Relaxed crystal structures

Cs2AuSb (Fm-3m), relaxed in PBE:
{"group": "Fm-3m", "cell": {"a": 9.073}, "sites": [["Cs", "8c", 0.25, 0.25, 0.25], ["Au", "4a", 0, 0, 0], ["Sb", "4b", 0.5, 0.5, 0.5]]}

VFe2As (I4/mmm), relaxed in PBE:
{"group": "I4/mmm", "cell": {"a": 4.188, "c": 5.436}, "sites": [["V", "2a", 0, 0, 0], ["Fe", "4d", 0, 0.5, 0.25], ["As", "2b", 0, 0, 0.5]]}
